Relaxed surfaces of Sc3MoO6 (R-3)

Miller indices refer to the conventional cell with roughly a = 9.0 Å, c = 10.6 Å. A slab's termination, or an adsorbate's site, needn't be the most stable one. Unless it was free, the lattice is the bulk crystal's, which may come from another functional.

A (22-43) slab (12 Mo, 72 O and 36 Sc atoms), relaxed in r2SCAN+U with the first 46 atoms held:
120
Lattice="8.694 0 0 4.1234 14.7491 0 0 0 26.6204" pbc="T T F"
O 9.298 9.86 11.211
Sc 5.491 2.028 11.282
O 4.166 3.813 11.309
O 10.1 6.756 11.451
Mo 8.359 7.979 11.55
O 6.617 9.201 11.649
O 3.857 12.145 11.79
Sc 11.226 13.93 11.817
O 7.419 6.097 11.889
Sc 11.014 10.624 12.044
O 6.391 14.273 12.242
O 3.633 8.988 12.315
O 5.371 0.265 12.431
Sc 9.204 5.001 12.481
Sc 3.166 6.915 12.499
O 6.999 11.651 12.55
Mo 8.247 13.333 12.49
O 8.737 2.928 12.665
O 10.102 12.392 12.738
Sc 1.356 1.292 12.936
O 4.951 5.819 13.091
Sc 5.268 12.736 13.163
O 12.636 14.521 13.19
O 5.753 2.715 13.332
Mo 4.012 3.937 13.43
O 2.27 5.16 13.529
O 8.205 8.103 13.671
Sc 6.879 9.888 13.698
O 3.072 2.056 13.769
Sc 6.667 6.583 13.925
O 10.738 10.232 14.122
O 7.98 4.947 14.195
O 5.148 10.973 14.311
Sc 4.857 0.959 14.361
Sc 7.513 2.874 14.38
O 2.652 7.61 14.43
Mo 3.9 9.291 14.371
O 8.513 13.636 14.546
O 5.755 8.351 14.619
Sc 9.826 12 14.816
O 0.604 1.777 14.972
Sc 9.615 8.694 15.043
O 8.289 10.479 15.07
O 5.529 13.423 15.212
Mo 12.482 14.645 15.311
O 6.617 1.118 15.409
O 5.515 3.009 7.428
O 10.322 14.495 7.635
Mo 4.904 1.237 7.901
O 8.268 5.513 8.054
O 7.756 14.325 8.266
Sc 6.981 3.865 8.372
Sc 7.025 7.101 8.352
O 8.202 2.2 8.56
O 2.222 7.664 8.608
O 5.4 8.228 8.669
Sc 7.759 0.232 8.842
O 2.782 4.969 8.799
Mo 3.991 6.645 8.762
O 8.91 10.985 8.78
Sc 9.202 12.998 8.75
O 5.851 5.612 9.019
Sc 9.8 6.04 9.302
Sc 10.034 9.397 9.286
O 4.898 13.964 9.313
O 8.428 7.9 9.458
O 4.089 1.659 9.757
O 5.736 10.882 9.754
Mo 4.104 12.079 9.765
O 10.971 13.21 9.87
Sc 2.777 3.346 9.984
O 3.075 10.207 10.031
Sc 6.705 14.647 9.973
O 6.653 3.549 10.447
O 8 12.999 10.443
Sc 4.891 9.098 10.453
Mo 8.508 2.585 10.596
O 9.683 4.308 10.576
Sc 7.526 10.966 10.554
O 7.203 0.939 10.706
O 4.36 6.926 10.743
O 1.699 1.699 10.834
Sc 5.699 5.315 11.063
O 3.88 4.038 15.528
Sc 2.622 5.902 15.605
Sc 2.346 2.55 15.741
O 11.517 12.785 15.659
O 6.449 6.171 15.98
O 3.627 0.955 16.147
Mo 8.297 5.309 16.239
O 9.586 6.954 16.209
O 7.093 3.593 16.329
Sc 4.605 11.646 16.281
O 1.417 4.301 16.436
Sc 7.249 13.528 16.359
Sc 5.543 7.887 16.629
O 4.176 9.522 16.576
Sc 5.252 4.597 16.83
O 9.788 9.481 16.937
O 9.021 12.397 16.851
O 4.099 6.365 16.953
Mo 7.956 10.536 17.076
O 6.352 11.758 17.133
O 12.37 14.721 17.414
Sc 6.844 1.821 17.492
O 7.206 8.611 17.59
Sc 10.751 13.236 17.56
O 2.158 2.302 17.942
O 5.19 2.94 18.024
Sc 11.406 9.708 18.038
Mo 4.005 1.24 18.116
Sc 9.08 7.677 18.094
O 11.847 11.67 18.099
O 6.717 14.4 18.191
O 5.758 0.225 18.261
Sc 9.538 3.861 18.343
O 8.678 5.648 18.363
Sc 0.978 0.722 18.485
O 8.372 2.346 18.78
O 10.553 8.358 19.149

A (11-20) slab (12 Mo, 72 O and 36 Sc atoms), relaxed in r2SCAN+U with the first 52 atoms held:
120
Lattice="8.694 0 0 -0.4473 12.4444 0 0 0 28.8651" pbc="T T F"
O 5.595 0.656 11.907
O 5.371 6.878 11.907
Sc 5.081 2.699 12.093
Sc 4.857 8.921 12.093
O 6.841 3.716 12.391
O 6.617 9.938 12.391
O 2.491 0.172 12.5
O 2.268 6.394 12.5
Sc 7.102 5.864 12.632
Sc 6.879 12.086 12.632
O 0.042 1.136 12.675
O -0.181 7.358 12.675
O 3.857 4.23 12.865
O 3.633 10.453 12.865
Mo 4.347 0 13.457
Mo -0.112 3.111 13.457
Mo 4.123 6.222 13.457
Mo -0.336 9.333 13.457
O 4.613 1.992 14.05
O 4.39 8.214 14.05
O 8.428 5.086 14.239
O 8.205 11.309 14.239
Sc 1.368 0.358 14.282
Sc 1.144 6.58 14.282
O 5.979 6.05 14.414
O 5.755 12.273 14.414
O 1.63 2.506 14.524
O 1.406 8.728 14.524
Sc 3.39 3.523 14.822
Sc 3.166 9.746 14.822
O 2.875 5.567 15.007
O 2.652 11.789 15.007
O 7.642 2.625 15.306
O 7.419 8.847 15.306
Sc 5.927 1.547 15.647
Sc 5.703 7.769 15.647
Sc 6.891 4.675 15.725
Sc 6.667 10.897 15.725
O 5.175 3.597 16.066
O 4.951 9.82 16.066
O 1.248 0.656 16.365
O 1.024 6.878 16.365
Sc 0.734 2.699 16.55
Sc 0.51 8.921 16.55
O 2.494 3.716 16.848
O 2.27 9.938 16.848
O 6.838 0.172 16.958
O 6.615 6.394 16.958
O 4.389 1.136 17.133
Sc 2.755 5.864 17.09
O 4.166 7.358 17.133
Sc 2.532 12.086 17.09
O 1.401 0.805 7.467
O 1.177 7.027 7.468
Sc 0.954 2.755 7.894
O 2.591 3.86 7.909
Sc 0.73 8.978 7.895
O 2.368 10.083 7.909
Sc 2.697 5.942 8.31
Sc 2.473 12.165 8.31
O 4.383 1.078 8.391
O 8.285 4.133 8.386
O 4.158 7.301 8.392
O 8.061 10.355 8.386
Mo 8.357 6.216 8.791
Mo 8.134 12.438 8.792
Mo 4.194 3.043 9.021
Mo 3.971 9.266 9.021
O 0.245 1.934 9.631
O 0.022 8.156 9.631
O 4.114 5.026 9.846
O 3.89 11.248 9.847
Sc 5.674 0.361 9.883
Sc 5.45 6.583 9.883
O 1.619 6.018 10
O 1.395 12.24 10
O 5.947 2.508 10.092
O 5.723 8.73 10.092
Sc 7.723 3.533 10.289
Sc 7.5 9.755 10.289
O 7.188 5.583 10.452
O 6.965 11.805 10.453
O 3.29 2.614 10.806
O 3.066 8.837 10.807
Sc 1.541 1.503 11.193
Sc 1.318 7.725 11.193
Sc 2.533 4.667 11.276
Sc 2.309 10.889 11.277
O 0.82 3.577 11.601
O 0.596 9.799 11.602
O 8.245 4.279 17.325
O 8.022 10.501 17.325
Mo 8.621 0 17.91
Mo 8.397 6.223 17.91
Mo 4.24 3.138 18.023
Mo 4.016 9.36 18.023
O 0.114 1.89 18.412
O -0.109 8.112 18.412
Sc 5.682 0.363 18.713
O 3.993 5.16 18.74
O 1.445 5.928 18.736
Sc 5.458 6.585 18.713
O 3.769 11.382 18.74
O 1.221 12.151 18.737
O 6.013 2.377 19.021
O 5.79 8.599 19.021
Sc 7.674 3.525 19.287
Sc 7.45 9.748 19.288
O 7.098 5.534 19.369
O 6.874 11.756 19.369
O 3.095 2.758 19.685
O 2.872 8.98 19.685
Sc 1.624 1.587 20.119
Sc 1.4 7.81 20.119
Sc 2.224 4.72 20.195
Sc 2.001 10.943 20.195
O 0.602 3.437 20.473
O 0.379 9.659 20.473
O 2.297 0.12 21.207
O 2.074 6.343 21.206

A (21-31) slab (16 Mo, 96 O and 48 Sc atoms), relaxed in r2SCAN+U:
160
Lattice="12.4524 0 0 5.7577 13.7739 0 0 0 26.762" pbc="T T F"
O 5.761 10.204 7.513
Mo 5.706 8.313 7.804
O 6.165 6.171 8.129
O 3.882 7.7 8.278
O 3.322 4.298 8.447
O 9.421 4.397 8.428
O 10.149 7.665 8.436
O 10.976 12.41 8.521
O 2.388 0.583 8.642
O 17.1 12.671 8.627
O 8.548 0.599 8.675
O 5.397 1.791 8.707
O 11.599 1.922 8.672
Sc 0.296 0.244 8.948
Sc 6.508 0.108 8.975
Sc 3.458 2.267 9.049
Sc 9.584 2.379 9.026
Sc 7.524 5.004 9.074
Sc 14.015 4.837 9.221
Sc 4.476 5.886 9.17
Mo 8.994 12.464 9.188
Mo 15.163 12.526 9.241
Sc 10.414 5.979 9.297
Sc 5.458 10.89 9.326
Sc 8.736 8.555 9.431
Sc 14.857 8.631 9.445
O 6.679 8.808 9.508
O 12.893 9.049 9.527
O 15.73 10.466 9.62
Sc 11.718 10.72 9.571
O 9.551 10.433 9.662
O 6.979 12.233 9.918
O 12.089 4.821 10.045
O 14.756 6.462 9.96
O 13.175 12.151 10.013
O 8.506 6.424 10.062
O 1.797 3.117 10.176
O 7.991 3.167 10.153
O 5.782 4.672 10.271
Mo 12.222 2.722 10.504
Mo 6.036 2.632 10.557
O 12.522 0.69 10.941
O 6.29 0.584 10.96
O 4.061 2.139 11.049
O 10.274 2.195 11.017
O 4.803 6.942 11.18
O 9.324 12.658 11.2
O 15.534 12.674 11.249
O 11.024 6.955 11.259
O 5.188 10.185 11.43
O 14.657 8.743 11.525
O 11.406 10.188 11.516
Sc 6.233 8.35 11.551
Sc 12.477 8.355 11.573
O 8.404 8.761 11.55
Sc 9.317 10.572 11.823
Sc 15.574 10.586 11.799
Sc 7.217 13.139 11.829
Sc 13.452 13.128 11.9
Mo 2.848 6.76 11.981
Mo 9.054 6.788 12.036
Sc 8.699 3.03 12.124
Sc 4.579 0.419 12.166
Sc 10.799 0.47 12.153
Sc 2.487 2.989 12.159
Sc 5.605 5.198 12.29
Sc 11.846 5.21 12.288
O 6.649 3.35 12.445
O 12.858 3.374 12.419
O 3.468 4.78 12.431
O 9.729 4.81 12.437
O 2.479 0.903 12.698
O 8.714 0.938 12.73
O 7.062 6.594 12.734
O 13.306 6.586 12.715
O 7.746 11.416 12.925
O 13.961 11.384 12.956
O 11.72 12.933 13.14
O 5.485 12.964 13.1
Mo 5.757 10.897 13.333
Mo 11.985 10.881 13.428
O 6.022 8.845 13.621
O 12.257 8.814 13.661
O 9.997 10.362 13.838
O 16.234 10.394 13.806
O 4.922 1.409 14.028
O 11.131 1.417 14.047
O 3.27 7.066 14.033
O 9.505 7.101 14.064
O 2.254 3.195 14.326
O 8.515 3.225 14.331
O 11.578 4.631 14.343
O 5.334 4.655 14.317
Sc 6.378 2.806 14.471
Sc 12.59 2.793 14.474
Sc 3.284 4.975 14.638
Sc 9.497 5.015 14.603
Sc 13.637 7.534 14.609
Sc 7.404 7.584 14.596
Mo 2.93 1.217 14.726
Mo 9.136 1.246 14.781
Sc 4.29 8.65 14.862
Sc 10.525 8.639 14.933
Sc 8.425 11.206 14.938
Sc 14.62 11.192 14.963
O 6.336 11.59 15.246
O 9.336 13.018 15.211
O 15.536 13.035 15.236
Sc 11.509 13.428 15.21
Sc 17.717 13.423 15.189
O 12.553 11.593 15.332
O 0.96 1.048 15.503
O 14.661 9.104 15.514
O 7.182 1.062 15.581
O 8.417 9.12 15.563
O 14.162 5.809 15.746
O 7.923 5.865 15.714
O 11.914 7.315 15.82
O 5.694 7.42 15.802
Mo 5.948 5.372 16.205
Mo 12.214 5.283 16.258
O 6.202 3.332 16.491
O 3.993 4.836 16.609
O 10.187 4.887 16.586
O 3.477 1.58 16.701
O 12.347 3.183 16.716
O 4.567 9.627 16.749
O 9.68 1.542 16.803
O 10.763 9.546 16.843
O 8.191 11.346 17.1
O 14.464 11.313 17.142
Sc 6.024 11.058 17.191
O 17.301 12.729 17.235
O 11.063 12.97 17.253
Sc 15.337 13.148 17.317
Sc 9.006 13.223 17.331
Sc 12.282 10.888 17.435
Sc 1.569 2.024 17.465
Sc 10.421 3.167 17.541
Mo 15.032 9.254 17.522
Sc 7.508 2.118 17.592
Mo 8.75 9.316 17.575
Sc 4.459 3 17.688
Sc 2.399 5.625 17.737
Sc 8.526 5.737 17.713
Sc 11.689 7.76 17.814
Sc 5.475 7.895 17.787
O 12.837 6.081 18.092
O 6.587 6.212 18.057
O 3.435 7.405 18.086
O 9.595 7.422 18.119
O 13.095 9.107 18.133
O 6.766 9.366 18.239
O 1.834 0.339 18.326
O 2.562 3.607 18.334
O 8.662 3.706 18.315
O 8.1 0.303 18.482
O 5.819 1.834 18.635
Mo 12.034 13.465 18.958
O 11.977 11.575 19.249

A (3-1-21) slab (16 Mo, 96 O and 48 Sc atoms), relaxed in r2SCAN+U:
160
Lattice="12.4524 0 0 -5.7577 13.7739 0 0 0 26.3428" pbc="T T F"
O 0.736 7.015 7.603
O 7.034 6.972 7.627
Mo 4.105 9.272 7.752
O 0.911 3.796 7.925
O 7.137 3.777 7.934
Sc 2.881 4.238 8.236
Sc 9.113 4.235 8.236
O 5.932 10.364 8.216
O -0.138 10.446 8.321
O -1.792 5.531 8.398
O 4.438 5.537 8.402
Mo 0.158 5.681 8.731
Mo 6.397 5.652 8.748
O 3.979 2.72 8.789
O 10.203 2.706 8.778
Sc 0.678 8.715 8.814
Sc 7.038 8.664 8.809
Sc 2.089 12.823 8.986
Sc -4.068 12.876 9.005
O -2.202 13.548 9.013
O 3.973 13.529 8.999
O -3.271 11.136 9.147
O 2.995 11.103 9.134
Sc -0.21 2.639 9.197
Sc 6.018 2.621 9.202
O 2.729 8.356 9.15
O -3.472 8.362 9.27
Sc -1.263 11.72 9.272
Sc 4.988 11.807 9.319
O 1.158 1.131 9.603
O 7.373 1.093 9.586
O 2.067 5.468 9.638
O 8.299 5.443 9.651
O -0.447 7.302 9.939
O 5.809 7.288 9.934
Sc -2.496 6.811 9.959
Sc 3.738 6.785 9.959
O 6.77 12.561 10.228
Mo 3.185 1.424 10.279
Mo 9.396 1.413 10.265
O 0.557 12.547 10.259
O -0.102 4.237 10.409
O 6.126 4.23 10.414
O 0.96 9.367 10.82
O 7.144 9.407 10.791
Sc -3.25 9.795 10.755
Sc 2.975 9.82 10.8
O 5.142 1.81 11.085
O 11.355 1.809 11.074
O -1.635 11.124 11.195
O 4.582 11.163 11.201
Sc 0.308 0.434 11.588
Sc 6.53 0.414 11.585
Sc 1.617 4.746 11.556
Sc 7.85 4.743 11.564
O 3.985 8.245 11.6
O 2.656 2.948 11.71
O 8.877 2.938 11.699
O 3.696 5.499 11.709
O 9.913 5.492 11.736
O -2.235 8.242 11.654
Mo 0.346 11.1 11.808
Mo 6.573 11.121 11.81
O 2.463 0.148 11.877
O 8.691 0.149 11.88
Sc 4.716 3.748 11.948
Sc -1.51 3.751 11.938
Sc -0.15 8.024 11.94
Sc 6.089 8.029 11.926
O 1.284 6.662 12.452
O 7.513 6.666 12.471
O -3.919 10.985 12.494
O 2.318 10.983 12.498
Sc -2.368 12.316 12.829
O -0.317 12.822 12.82
O 5.911 12.848 12.815
Sc 3.861 12.331 12.853
O 0.219 4.315 13.037
O 6.451 4.308 13.05
Mo 3.267 6.996 13.161
Mo 9.498 6.992 13.182
O 0.094 9.676 13.306
O 6.314 9.681 13.292
O 6.854 1.142 13.528
O 0.63 1.168 13.523
Sc 2.681 1.675 13.514
Sc 8.904 1.659 13.489
O 4.232 3.006 13.848
O 10.447 3.007 13.845
O -0.971 7.328 13.891
O 5.251 7.326 13.87
Sc 0.463 5.966 14.404
Sc 6.675 5.962 14.415
Sc 1.822 10.239 14.405
Sc 8.049 10.243 14.395
O 3.607 0.068 14.467
O 9.832 0.066 14.462
Mo -0.033 2.89 14.533
Mo 6.193 2.869 14.532
O -3.384 8.491 14.632
O 2.851 8.497 14.605
O -2.344 11.042 14.632
O 3.888 11.051 14.643
O 2.547 5.747 14.69
O 8.779 5.743 14.743
Sc -1.305 9.244 14.786
Sc 4.914 9.247 14.778
Sc 0.005 13.556 14.754
Sc 6.234 13.578 14.758
O 8.183 2.827 15.142
O 1.949 2.866 15.148
O -4.829 12.182 15.258
O 1.41 12.181 15.269
Sc 9.789 4.17 15.543
O -0.648 4.623 15.523
Sc 3.564 4.195 15.589
O 5.622 4.582 15.551
O 0.415 9.753 15.933
O 6.638 9.764 15.928
O -0.247 1.446 16.083
O 5.993 1.43 16.114
Mo -2.872 12.565 16.064
Mo 3.37 12.576 16.078
O 0.76 6.687 16.404
O 6.953 6.707 16.4
Sc 2.808 7.179 16.385
Sc 9.026 7.205 16.383
O -1.755 8.522 16.704
O 4.464 8.549 16.691
O -0.845 12.86 16.74
O 5.392 12.899 16.758
Sc 7.775 2.181 17.023
Sc 1.574 2.271 17.071
O 3.789 5.631 17.074
Sc 0.522 11.351 17.146
Sc 6.746 11.37 17.141
O 3.582 2.855 17.197
O 9.767 2.889 17.216
O 10.034 5.633 17.192
O 2.513 0.442 17.328
O 8.793 0.46 17.341
Sc 4.378 1.114 17.337
Sc 10.675 1.168 17.359
Sc -0.367 5.275 17.529
Sc 5.731 5.328 17.534
Mo 0.153 8.308 17.611
Mo 6.368 8.342 17.593
O -3.665 11.268 17.553
O 2.561 11.285 17.565
O 8.328 8.449 17.94
O 2.104 8.459 17.945
O 0.448 3.543 18.022
O 6.837 3.625 18.125
Sc -2.569 9.75 18.108
Sc 3.65 9.756 18.107
O -0.598 10.193 18.418
O 5.626 10.215 18.41
Mo 8.663 4.711 18.59
O -0.425 6.975 18.739
O 5.744 7.014 18.715

A (10-11) slab (8 Mo, 48 O and 24 Sc atoms), relaxed in r2SCAN+U with the first 30 atoms held:
80
Lattice="8.694 0 0 0 8.9149 0 0 0 26.8642" pbc="T T F"
Mo 4.012 0 11.217
Mo 8.359 4.457 11.217
Sc 3.166 3.093 11.629
Sc 7.513 7.55 11.629
O 4.951 1.849 11.703
O 0.604 6.306 11.703
O 2.27 1.067 11.822
O 6.617 5.524 11.822
O 7.98 0.593 12.336
O 3.633 5.05 12.336
Sc 6.667 2.19 12.781
Sc 2.32 6.647 12.781
O 8.205 3.675 13.192
O 3.857 8.133 13.192
O 2.652 2.908 13.672
O 6.999 7.365 13.672
Sc 2.532 0.825 13.97
Sc 6.879 5.283 13.97
O 5.755 3.5 14.156
O 1.408 7.958 14.156
Mo 8.247 0 14.328
Mo 3.9 4.457 14.328
O 6.391 0.957 14.5
O 2.044 5.415 14.5
Sc 0.921 3.632 14.686
Sc 5.268 8.09 14.686
O 0.801 1.55 14.983
O 5.148 6.007 14.983
O 3.942 0.782 15.463
O 8.289 5.239 15.463
O 7.071 7.338 7.409
O 2.77 2.933 7.466
Mo 8.455 0.033 7.785
O 6.047 3.652 7.92
O 1.78 8.104 7.921
Sc 2.607 0.981 7.967
Sc 6.926 5.449 7.969
Mo 4.049 4.419 8.091
O 6.688 0.885 8.467
O 2.295 5.32 8.508
Sc 5.64 8.159 8.648
O 0.878 1.617 8.748
Sc 1.208 3.676 8.662
O 5.197 6.082 8.782
O 4.162 0.718 9.17
O 8.466 5.161 9.168
Sc 5.829 2.33 9.506
Sc 1.426 6.851 9.529
O 4.369 3.881 10.02
O 0.011 8.299 10.108
O 7.427 2.628 10.742
O 1.409 3.366 10.655
O 5.745 7.823 10.664
Sc 0.445 1.279 10.788
Sc 4.808 5.825 10.829
O 3.068 7.095 10.752
Sc 5.452 2.228 15.833
Sc 1.131 6.688 15.845
O 4.169 3.846 16.289
O 8.541 8.31 16.305
O 1.121 3.503 16.84
O 5.521 7.87 16.84
O 7.216 2.578 16.883
O 2.869 7 16.879
Sc 0.365 1.347 17.047
Sc 4.676 5.817 17.035
Mo 8.105 4.45 17.544
Mo 3.746 8.913 17.52
Sc 7.349 7.578 17.742
Sc 3.01 3.115 17.769
O 6.531 5.603 17.767
O 2.098 1.254 17.904
O 4.772 1.869 17.967
O 0.391 6.292 17.967
O 7.696 0.455 18.597
O 3.413 4.886 18.604
Sc 6.634 2.055 18.762
Sc 2.309 6.504 18.823
O 7.946 3.516 19.178
O 3.485 7.894 19.273

A (02-21) slab (8 Mo, 48 O and 24 Sc atoms, net moment 0.3 μB), relaxed in r2SCAN+U with the first 34 atoms held:
80
Lattice="8.694 0 0 4.1234 7.654 0 0 0 29.8746" pbc="T T F"
O 6.617 6.105 11.908
O 4.39 3.736 12.253
Mo 8.359 4.991 12.423
O 3.633 6.247 12.593
O 10.1 3.878 12.938
Sc 5.703 2.445 13.292
Sc 2.755 0.056 13.356
O 1.024 1.302 13.357
O 6.615 0.563 13.557
O 7.419 3.519 13.643
Sc 3.166 4.532 13.773
O 8.205 6.142 14.209
Mo 12.594 7.52 14.235
O 4.166 1.245 14.261
Sc 9.204 2.855 14.697
O 4.951 3.868 14.827
O 5.755 6.823 14.913
O 11.346 6.085 15.113
Sc 9.615 7.331 15.114
Sc 6.667 4.942 15.177
O 2.27 3.509 15.532
O 8.737 1.14 15.877
Mo 4.012 2.396 16.047
O 7.98 3.651 16.217
O 5.753 1.282 16.561
Sc 5.479 7.503 16.916
Sc 11.226 5.114 16.979
O 9.495 6.36 16.98
O 6.391 5.622 17.18
O 3.072 0.924 17.266
Sc 7.513 1.936 17.396
O 3.857 3.546 17.833
Mo 8.247 4.925 17.858
O 3.942 6.303 17.884
Sc 5.398 0.299 7.865
O 7.043 1.271 8.317
O 9.335 6.109 8.253
Mo 8.686 0.025 8.974
O 4.06 1.003 8.988
O 5.75 6.666 9.424
O 5.486 3.891 9.765
Sc 10.096 5.066 9.755
Sc 7.05 2.686 9.87
O 2.297 3.305 10.03
O 11.833 6.228 9.971
Sc 7.471 7.161 10.239
Mo 4.129 2.499 10.533
O 8.445 1.129 10.622
O 8.498 3.889 10.598
Sc 4.895 5.413 11.022
O 9.324 6.451 11.149
O 5.965 1.726 11.286
O 2.89 1.048 11.464
Sc 9.907 2.344 11.514
Sc 11.028 7.542 11.627
Sc 4.875 0.26 18.338
O 9.308 1.259 18.452
O 10.087 4.218 18.494
O 7.011 3.486 18.717
Sc 2.329 2.386 18.77
Sc 5.278 4.746 18.848
O 6.637 0.887 19.146
O 8.482 6.236 19.453
Mo 12.505 7.39 19.684
O 3.659 1.117 19.882
O 5.626 6.424 20.046
Sc 6.859 2.548 20.609
O 5.162 3.66 20.578
Sc 9.68 4.917 20.565
O 2.113 3.084 20.743
O 11.311 6.095 20.803
Sc 7.263 7.062 21.01
O 8.19 0.834 21.483
Mo 3.947 2.332 21.479
O 8.364 3.565 21.47
Sc 9.615 2.045 21.983
O 8.936 6.334 22.026
O 5.721 1.551 22.08
Sc 10.556 7.39 22.117
O 2.525 0.891 22.303

A (10-14) slab (20 Mo, 120 O and 60 Sc atoms), relaxed in r2SCAN+U:
200
Lattice="8.9149 0 0 0 21.7478 0 0 0 27.9135" pbc="T T F"
O 8.303 6.308 7.603
O 1.456 9.829 7.626
O 2.933 7.615 7.718
Sc 0.813 7.766 7.742
Sc 3.367 9.562 8.014
O 4.815 10.917 8.019
O 7.68 19.61 8.05
O 1.947 4.525 8.233
O 7.968 8.791 8.175
O 1.903 15.395 8.213
O 5.246 5.976 8.276
O 5.039 17.047 8.267
O 7.774 14.452 8.631
O 7.798 3.358 8.682
Sc 6.804 7.202 8.682
Mo 8.857 10.466 8.83
Sc 3.269 6.024 8.949
Sc 6.437 18.353 8.886
Mo 8.711 21.05 8.861
Sc 5.978 15.212 9.028
Sc 6.001 4.257 9.073
Mo 0.101 5.038 9.053
Mo 0.163 16.04 9.073
Sc 3.18 16.799 9.093
Sc 2.234 2.94 9.402
Sc 2.194 13.777 9.407
O 1.318 17.722 9.432
O 1.135 6.855 9.538
O 0.945 1.124 9.605
O 3.989 4.084 9.698
O 0.927 12.193 9.691
O 3.934 15.035 9.714
Sc 5.184 11.368 9.839
O 7.147 16.699 9.915
O 7.316 0.148 10.045
O 3.521 9.827 10.016
O 7.178 5.602 10.057
O 7.3 11.17 10.092
O 5.971 13.456 10.148
O 3.768 20.852 10.069
Sc 5.223 0.515 10.328
Sc 8.131 2.212 10.31
O 6.022 2.448 10.321
Sc 8.017 13.138 10.29
O 6.268 8.132 10.547
O 3.445 12.477 10.497
O 0.749 14.726 10.539
O 3.462 1.614 10.572
O 0.839 3.68 10.619
O 0.528 9.667 10.629
O 0.554 20.434 10.617
O 6.247 19.108 10.682
Sc 2.156 0.062 11.033
O 3.43 6.847 10.957
O 3.473 17.753 10.992
Sc 2.116 10.932 11.093
Sc 1.388 7.705 11.323
Sc 1.412 18.543 11.262
Mo 4.474 3.197 11.509
Mo 4.427 8.634 11.494
Sc 7.488 9.594 11.511
Mo 4.472 14.032 11.453
Mo 4.415 19.564 11.578
Sc 7.588 20.453 11.66
Sc 6.731 6.426 11.859
O 5.508 10.426 11.927
Sc 6.716 17.275 11.893
O 5.581 21.332 12.075
O 8.339 7.75 12.183
O 8.351 18.593 12.173
O 5.439 15.681 12.338
O 8.138 2.543 12.437
O 5.443 4.82 12.395
O 2.534 9.154 12.396
O 8.098 13.467 12.378
O 2.505 20.007 12.381
Sc 0.832 4.103 12.614
Sc 0.791 14.989 12.577
O 1.551 6.123 12.702
O 2.889 14.708 12.672
O 1.542 16.985 12.684
O 2.923 3.854 12.751
Sc 3.644 5.858 12.844
Sc 3.641 16.698 12.836
O 1.848 0.836 12.976
O 5.237 7.393 13.029
O 1.799 11.741 12.963
O 7.977 5.144 13.055
O 7.947 16.033 13.052
O 5.259 18.247 13.058
O 5.066 2.297 13.316
O 5.052 13.16 13.258
O 7.828 10.448 13.401
O 7.898 21.298 13.47
Sc 6.682 3.62 13.645
Sc 6.66 14.446 13.665
Sc 5.815 11.251 13.757
Sc 5.85 0.464 13.91
Mo 8.877 12.206 13.935
Mo 0.037 1.339 13.977
Mo 0 6.772 13.956
Sc 3.065 13.08 14.002
Mo 0 17.646 13.956
Sc 3.1 2.293 14.154
Sc 2.255 20.845 14.247
Sc 2.232 9.924 14.266
O 1.017 13.994 14.442
O 1.086 3.096 14.51
O 3.848 11.247 14.596
O 3.863 0.384 14.654
O 7.115 1.803 14.948
O 3.677 6.15 14.883
O 0.938 8.4 14.857
O 7.067 12.708 14.936
O 3.657 17.043 14.854
O 0.968 19.258 14.859
Sc 5.27 7.686 15.069
Sc 5.275 18.593 15.075
O 7.363 7.421 15.21
O 5.991 9.69 15.16
O 7.372 18.307 15.228
O 6.026 20.584 15.24
Sc 8.082 9.441 15.298
Sc 8.124 20.302 15.335
O 0.817 0.077 15.534
O 6.379 4.39 15.515
O 3.472 8.724 15.517
O 0.776 11 15.474
O 6.409 15.285 15.53
O 3.477 19.61 15.573
O 0.575 5.793 15.73
O 0.564 16.698 15.739
O 3.335 13.961 15.837
O 3.407 3.118 15.984
Sc 2.199 18.016 16.018
Sc 2.183 7.118 16.053
Sc 1.327 14.838 16.252
Mo 4.5 15.728 16.335
Sc 1.426 3.95 16.402
Mo 4.487 4.91 16.419
Mo 4.44 10.347 16.403
Mo 4.442 21.259 16.46
Sc 7.525 5.839 16.589
Sc 7.502 16.748 16.65
Sc 6.798 2.613 16.818
Sc 6.759 13.481 16.878
O 5.442 17.54 16.92
O 5.485 6.697 16.955
O 2.668 16.184 17.23
O 8.385 3.877 17.284
O 8.075 9.863 17.293
O 5.453 11.93 17.34
O 8.36 14.857 17.295
O 5.469 1.068 17.415
O 2.646 5.412 17.365
O 8.167 20.565 17.373
Sc 0.897 0.405 17.621
O 2.892 11.096 17.591
Sc 0.783 11.331 17.602
Sc 3.692 13.028 17.583
O 2.944 0.089 17.764
O 1.615 2.374 17.82
O 5.146 14.44 17.843
O 5.393 3.717 17.896
O 1.735 7.942 17.855
O 1.598 13.396 17.866
O 1.767 18.593 17.995
Sc 3.73 2.175 18.072
O 7.989 1.35 18.22
O 4.925 9.459 18.213
O 4.98 20.257 18.199
O 7.97 12.42 18.306
O 7.78 6.69 18.373
Sc 6.68 10.603 18.509
O 7.597 17.571 18.48
Sc 6.721 21.515 18.503
Sc 2.913 9.287 18.839
Sc 5.735 18.493 18.819
Mo 8.752 19.252 18.841
Mo 8.814 8.506 18.861
Sc 2.936 20.08 18.884
Sc 5.646 7.52 18.964
Sc 2.475 16.94 19.025
Mo 0.057 3.078 19.083
Mo 0.203 14.241 19.051
Sc 2.11 6.342 19.231
O 1.117 10.186 19.23
O 1.141 20.84 19.281
O 3.668 7.568 19.635
O 3.874 18.245 19.645
O 0.947 4.752 19.737
O 6.968 9.02 19.68
O 7.012 19.897 19.698
O 4.099 2.627 19.892
Sc 5.547 3.981 19.898
O 1.233 15.682 19.86
Sc 8.101 5.777 20.17
O 5.981 5.929 20.194
O 7.458 3.714 20.287
O 0.611 7.235 20.31
